Relaxed surfaces of MnCLi (P4/nmm)

Miller indices refer to the conventional cell with roughly a = 3.5 Å, c = 4.7 Å. A slab's termination, or an adsorbate's site, needn't be the most stable one. Unless it was free, the lattice is the bulk crystal's, which may come from another functional.

A (001) slab (6 C, 6 Li and 6 Mn atoms, net moment 4.6 μB), relaxed in PBEsol:
18
Lattice="3.6134 0 0 0 3.6134 0 0 0 27.435" pbc="T T F"
Li 2.71 2.71 7.259
C 0.903 0.903 8.44
Mn 2.71 0.903 9.077
Mn 0.903 2.71 9.077
C 2.71 2.71 9.657
Li 0.903 0.903 11.014
Li 2.71 2.71 11.785
C 0.903 0.903 13.131
Mn 2.71 0.903 13.717
Mn 0.903 2.71 13.717
C 2.71 2.71 14.304
Li 0.903 0.903 15.65
Li 2.71 2.71 16.421
C 0.903 0.903 17.778
Mn 2.71 0.903 18.358
Mn 0.903 2.71 18.358
C 2.71 2.71 18.995
Li 0.903 0.903 20.176
